Relaxed structures: Cmcm SrSn(010) on Fm-3m CaF2(111)

4 cells of SrSn(010) on 7 of CaF2(111), with [102] along [2-31]; the film is strained by +0.1% and −2.3% in the plane and +0.7% along its normal. The learned potential PET-MAD placed the film on the substrate, for up to three pairs of terminations. DFT then relaxed up to 6 Å on each side of the interface, with the rest of the substrate held and the rest of the film rigid, and the same atoms of each slab alone.

The interface (42 Ca, 84 F, 16 Sn and 16 Sr atoms), relaxed in r2SCAN+rVV10:
158
Lattice="-1.9187 9.9698 0 -7.6747 -6.6465 0 0 0 43.2" pbc="T T F"
F -5.752 -3.321 7.011
F -7.67 0.002 7.011
F -3.833 0.002 7.011
F -9.589 3.325 7.011
F -5.752 3.325 7.011
F -1.914 3.325 7.011
F -3.833 6.649 7.011
Ca -7.673 -2.217 7.82
Ca -3.835 -2.217 7.82
Ca -5.754 1.106 7.82
Ca -1.917 1.106 7.82
Ca -7.673 4.429 7.82
Ca -3.835 4.429 7.82
Ca -1.917 7.753 7.82
F -7.67 -4.431 8.61
F -5.752 -1.108 8.61
F -1.914 -1.108 8.61
F -7.67 2.216 8.61
F -3.833 2.216 8.61
F -5.752 5.539 8.61
F -1.914 5.539 8.61
F -7.674 -2.216 10.153
F -3.837 -2.216 10.153
F -5.756 1.107 10.153
F -1.918 1.107 10.153
F -7.674 4.431 10.153
F -3.837 4.43 10.153
F -1.918 7.754 10.153
Ca -7.678 -4.432 10.937
Ca -5.76 -1.108 10.937
Ca -1.922 -1.108 10.937
Ca -7.678 2.215 10.937
Ca -3.841 2.215 10.937
Ca -5.76 5.538 10.937
Ca -1.922 5.538 10.937
F -5.756 -3.325 11.725
F -7.675 -0.002 11.725
F -3.837 -0.002 11.725
F -5.756 3.322 11.725
F -1.919 3.322 11.725
F -3.837 6.645 11.725
F -1.919 9.968 11.725
F -7.675 -4.431 13.296
F -5.756 -1.108 13.296
F -1.919 -1.108 13.296
F -7.675 2.216 13.296
F -3.837 2.216 13.296
F -5.756 5.539 13.296
F -1.919 5.539 13.296
Ca -5.756 -3.323 14.08
Ca -7.675 0 14.08
Ca -3.837 0 14.08
Ca 0 0 14.08
Ca -5.756 3.323 14.08
Ca -1.919 3.323 14.08
Ca -3.837 6.646 14.08
F -7.675 -2.216 14.863
F -3.837 -2.216 14.863
F -5.756 1.108 14.863
F -1.919 1.108 14.863
F -7.675 4.431 14.863
F -3.837 4.431 14.863
F -1.919 7.754 14.863
F -5.756 -3.323 16.43
F -7.675 0 16.43
F -3.837 0 16.43
F 0 0 16.43
F -5.756 3.323 16.43
F -1.919 3.323 16.43
F -3.837 6.646 16.43
Ca -7.675 -2.216 17.213
Ca -3.837 -2.216 17.213
Ca -5.756 1.108 17.213
Ca -1.919 1.108 17.213
Ca -7.675 4.431 17.213
Ca -3.837 4.431 17.213
Ca -1.919 7.754 17.213
F -7.675 -4.431 17.996
F -5.756 -1.108 17.996
F -1.919 -1.108 17.996
F -7.675 2.216 17.996
F -3.837 2.216 17.996
F -5.756 5.539 17.996
F -1.919 5.539 17.996
F -7.694 -2.203 19.578
F -3.816 -2.212 19.569
F -5.766 1.105 19.567
F -1.923 1.117 19.582
F -7.67 4.425 19.554
F -3.84 4.422 19.566
F -1.929 7.742 19.563
Ca -7.683 -4.428 20.31
Ca -5.781 -1.082 20.342
Ca -1.908 -1.125 20.337
Ca -7.666 2.197 20.376
Ca -3.865 2.24 20.384
Ca -5.74 5.503 20.355
Ca -1.921 5.546 20.392
F -5.711 -3.308 21.051
F -3.84 0.014 21.123
F -9.538 3.315 21.115
F -7.736 0.027 21.191
F -5.806 3.297 21.167
F -1.965 3.351 21.188
F -3.833 6.596 21.181
F -7.65 -4.387 22.561
F -1.826 -1.149 22.616
F -5.876 -1.049 22.656
F -5.731 5.421 22.732
F -3.956 2.275 22.763
F -7.638 2.174 22.883
F -1.897 5.548 22.865
Ca -5.708 -3.284 23.303
Ca -7.653 -6.575 23.41
Ca -3.789 0.003 23.389
Ca -1.903 3.285 23.534
Ca -3.87 6.672 23.54
Ca -7.697 -0.063 23.714
Ca -5.82 3.316 23.705
F -3.857 -2.166 23.921
F -1.893 1.084 23.963
F -7.546 -2.492 24.389
F -7.844 4.68 24.356
F -5.654 0.886 24.506
F -3.839 4.428 24.486
F -2.037 7.932 24.478
Sr -6.721 -3.891 26.705
Sr -5.276 0.345 26.917
Sr -2.342 8.503 26.895
Sr -3.79 4.437 26.953
Sn -3.592 -2.629 27.401
Sn -2.106 1.519 27.416
Sn -8.334 -0.957 27.488
Sn -6.941 3.199 27.47
Sn -2.838 -0.561 29.384
Sn -7.623 1.115 29.438
Sn -1.389 3.584 29.406
Sn -6.193 5.276 29.398
Sr -7.39 -5.945 30.114
Sr -5.956 -1.816 30.116
Sr -4.51 2.354 30.16
Sr -3.074 6.511 30.159
Sr -2.836 -0.551 32.86
Sr -7.633 1.111 32.86
Sr -1.397 3.603 32.86
Sr -6.194 5.265 32.86
Sn -7.391 -5.947 33.58
Sn -5.952 -1.793 33.58
Sn -4.513 2.361 33.58
Sn -3.074 6.515 33.58
Sn -6.668 -3.873 35.548
Sn -5.229 0.281 35.548
Sn -3.79 4.436 35.548
Sn -2.351 8.59 35.548
Sr -3.551 -2.629 36.071
Sr -8.347 -0.967 36.071
Sr -2.112 1.525 36.071
Sr -6.908 3.187 36.071

The strained slab of Cmcm SrSn(010) alone (16 Sn and 16 Sr atoms), relaxed in r2SCAN+rVV10:
32
Lattice="-1.9187 9.9698 0 -7.6747 -6.6465 0 0 0 22.4" pbc="T T F"
Sr -6.687 -3.879 6.586
Sr -5.248 0.275 6.586
Sr -3.809 4.429 6.586
Sr -2.37 8.583 6.586
Sn -3.569 -2.633 7.152
Sn -8.366 -0.971 7.152
Sn -2.13 1.521 7.152
Sn -6.927 3.183 7.152
Sn -2.851 -0.556 9.107
Sn -7.647 1.106 9.107
Sn -1.412 3.598 9.107
Sn -6.208 5.26 9.107
Sr -7.408 -5.956 9.839
Sr -5.969 -1.802 9.839
Sr -4.53 2.352 9.839
Sr -3.091 6.506 9.839
Sr -2.853 -0.56 12.557
Sr -7.65 1.102 12.557
Sr -1.414 3.594 12.557
Sr -6.211 5.256 12.557
Sn -7.408 -5.956 13.277
Sn -5.969 -1.802 13.277
Sn -4.53 2.352 13.277
Sn -3.091 6.506 13.277
Sn -6.686 -3.882 15.246
Sn -5.247 0.272 15.246
Sn -3.808 4.426 15.246
Sn -2.369 8.58 15.246
Sr -3.568 -2.638 15.769
Sr -8.365 -0.976 15.769
Sr -2.129 1.516 15.769
Sr -6.926 3.178 15.769
